Relaxed structures: monolayer α-In2Se3 (octahedral In down) on VN(100)

The learned potential PET-MAD placed the sheet on the contact. DFT then relaxed the sheet and the contact's outer planes.

The sheet on a slab of the contact (In6N25Se9V25), relaxed in r2SCAN+rVV10:
65
Lattice="4.0278 0 0 -2.0139 10.4646 0 0 0 32.0105" pbc="T T F"
N 2.014 0 7.094
N 0 2.093 7.094
N 2.014 4.186 7.094
N 0 6.279 7.094
N 2.014 8.372 7.094
V 0 0 7.352
V 2.014 2.093 7.352
V 0 4.186 7.352
V 2.014 6.279 7.352
V 0 8.372 7.352
V 2.014 0 9.199
V 0 2.093 9.199
V 2.014 4.186 9.199
V 0 6.279 9.199
V 2.014 8.372 9.199
N 0 0 9.261
N 2.014 2.093 9.261
N 0 4.186 9.261
N 2.014 6.279 9.261
N 0 8.372 9.261
V 0 0 11.318
N 2.014 0 11.27
N 0 2.093 11.27
V 2.014 2.093 11.318
V 0 4.186 11.318
N 2.014 4.186 11.27
N 0 6.279 11.27
V 2.014 6.279 11.318
V 0 8.372 11.318
N 2.014 8.372 11.27
N 0 0 13.324
V 2.014 0 13.345
V 0 2.093 13.345
N 2.014 2.093 13.324
N 0 4.186 13.324
V 2.014 4.186 13.345
V 0 6.279 13.345
N 2.014 6.279 13.324
N 0 8.372 13.324
V 2.014 8.372 13.345
V 0 0.049 15.191
V 2.017 2.105 15.216
V 0 4.122 15.198
V 2.021 6.011 15.294
V 0.008 8.655 15.289
N -0.004 2.086 15.392
N 0.006 6.215 15.376
N 2.019 8.439 15.377
N 2.013 0.123 15.453
N 2.014 4.082 15.465
Se 0.077 9.138 18.144
Se 2.087 5.714 18.165
Se 0.116 2.249 18.312
In 0.076 6.865 19.523
In -1.929 10.335 19.567
In 2.122 3.374 19.667
Se 2.11 1.017 21.243
Se 0.104 4.592 21.231
Se 2.103 8.028 21.18
In 2.16 8.138 23.719
In 2.168 1.144 23.768
In 0.143 4.649 23.774
Se 0.151 2.315 24.984
Se 2.157 5.82 24.977
Se 0.145 9.273 24.969

The sheet on a slab of the contact (In6N30Se9V30), relaxed in r2SCAN+rVV10:
75
Lattice="4.0278 0 0 -2.0139 10.4646 0 0 0 34.1731" pbc="T T F"
N 0 0 7.015
N 2.014 2.093 7.015
N 0 4.186 7.015
N 2.014 6.279 7.015
N 0 8.372 7.015
V 2.014 0 7.282
V 0 2.093 7.282
V 2.014 4.186 7.282
V 0 6.279 7.282
V 2.014 8.372 7.282
V 0 0 9.098
V 2.014 2.093 9.098
V 0 4.186 9.098
V 2.014 6.279 9.098
V 0 8.372 9.098
N 2.014 0 9.215
N 0 2.093 9.215
N 2.014 4.186 9.215
N 0 6.279 9.215
N 2.014 8.372 9.215
N 0 0 11.214
N 2.014 2.093 11.214
N 0 4.186 11.214
N 2.014 6.279 11.214
N 0 8.372 11.214
V 2.014 0 11.389
V 0 2.093 11.389
V 2.014 4.186 11.389
V 0 6.279 11.389
V 2.014 8.372 11.389
V 0 0 13.233
V 2.014 2.093 13.233
V 0 4.186 13.233
V 2.014 6.279 13.233
V 0 8.372 13.233
N 2.014 0 13.388
N 0 2.093 13.388
N 2.014 4.186 13.388
N 0 6.279 13.388
N 2.014 8.372 13.388
N 0 0 15.394
N 2.014 2.093 15.394
N 0 4.186 15.394
N 2.014 6.279 15.394
N 0 8.372 15.394
V 2.014 0 15.51
V 0 2.093 15.51
V 2.014 4.186 15.51
V 0 6.279 15.51
V 2.014 8.372 15.51
V -0.006 4.251 17.313
V 2 6.298 17.333
V 0.001 8.277 17.321
V 2.026 2.363 17.393
V 2.029 10.21 17.4
N 0.009 2.153 17.487
N -0.016 6.267 17.534
N 0.011 10.41 17.484
N 2.006 4.312 17.568
N 2.013 8.268 17.592
Se 2.188 2.928 20.25
Se -1.851 9.96 20.275
Se 0.253 6.515 20.423
In 2.184 0.657 21.625
In 0.196 4.127 21.67
In 2.248 7.64 21.778
Se 0.19 1.819 23.286
Se 2.226 5.281 23.344
Se 0.215 8.855 23.341
In 0.236 1.897 25.824
In 2.262 5.375 25.872
In 0.229 8.878 25.887
Se 2.249 3.039 27.068
Se 0.245 6.543 27.093
Se -1.784 10.05 27.091
